Relaxed crystal structures

FeAs (P4/nmm), relaxed in r2SCAN:
{"group": "P4/nmm", "origin": 2, "cell": {"a": 3.864, "c": 5.639}, "sites": [["Fe", "2a", 0.75, 0.25, 0], ["As", "2c", 0.25, 0.25, 0.2496]]}

Fe2SbAs (Pmmn), relaxed in r2SCAN:
{"group": "Pmmn", "origin": 2, "cell": {"a": 3.968, "b": 5.106, "c": 6.568}, "sites": [["Fe", "4e", 0.25, 0.0029, 0.2207], ["Sb", "2a", 0.25, 0.25, 0.5834], ["As", "2b", 0.25, 0.75, 0.9054]]}

MgNiFe2Te4 (I-42m), relaxed in r2SCAN:
{"group": "I-42m", "cell": {"a": 6.069, "c": 12.009}, "sites": [["Ni", "2a", 0, 0, 0], ["Mg", "2b", 0, 0, 0.5], ["Fe", "4d", 0, 0.5, 0.25], ["Te", "8i", 0.2287, 0.2287, 0.1279]]}

TlFe4Te5 (C2/m), relaxed in r2SCAN:
{"group": "I2/m", "cell": {"a": 9.386, "b": 15.127, "c": 8.966, "beta": 92.19}, "sites": [["Tl", "4i", 0.36, 0, 0.1951], ["Fe", "8j", 0.2028, 0.2458, 0.095], ["Fe", "8j", 0.8994, 0.2461, 0.1982], ["Te", "8j", 0.1015, 0.1448, 0.301], ["Te", "8j", 0.6951, 0.1425, 0.1102], ["Te", "4g", 0, 0.3556, 0]]}

TlFe4Te5 (Pmm2), relaxed in r2SCAN:
{"group": "Pmm2", "cell": {"a": 3.726, "b": 17.796, "c": 3.867}, "sites": [["Tl", "1a", 0, 0, 0], ["Fe", "2g", 0, 0.2391, 0.4269], ["Fe", "2h", 0.5, 0.2333, 0.9805], ["Te", "1d", 0.5, 0.5, 0.3921], ["Te", "2g", 0, 0.337, 0.9224], ["Te", "2h", 0.5, 0.1335, 0.4864]]}

KFeHgAs (P4/nmm), relaxed in r2SCAN:
{"group": "P4/nmm", "origin": 2, "cell": {"a": 3.989, "c": 12.671}, "sites": [["Fe", "2a", 0.75, 0.25, 0], ["K", "2c", 0.25, 0.25, 0.2524], ["Hg", "2c", 0.25, 0.25, 0.5518], ["As", "2c", 0.25, 0.25, 0.8885]]}

CsFeHgAs (P4/nmm), relaxed in r2SCAN:
{"group": "P4/nmm", "origin": 2, "cell": {"a": 4.046, "c": 14.044}, "sites": [["Fe", "2a", 0.75, 0.25, 0], ["Cs", "2c", 0.25, 0.25, 0.258], ["Hg", "2c", 0.25, 0.25, 0.5434], ["As", "2c", 0.25, 0.25, 0.9021]]}

CsFeHgAs (P4/nmm), relaxed in PBE:
{"group": "P4/nmm", "origin": 2, "cell": {"a": 4.024, "c": 14.251}, "sites": [["Fe", "2a", 0.75, 0.25, 0], ["Cs", "2c", 0.25, 0.25, 0.2495], ["Hg", "2c", 0.25, 0.25, 0.5485], ["As", "2c", 0.25, 0.25, 0.9083]]}
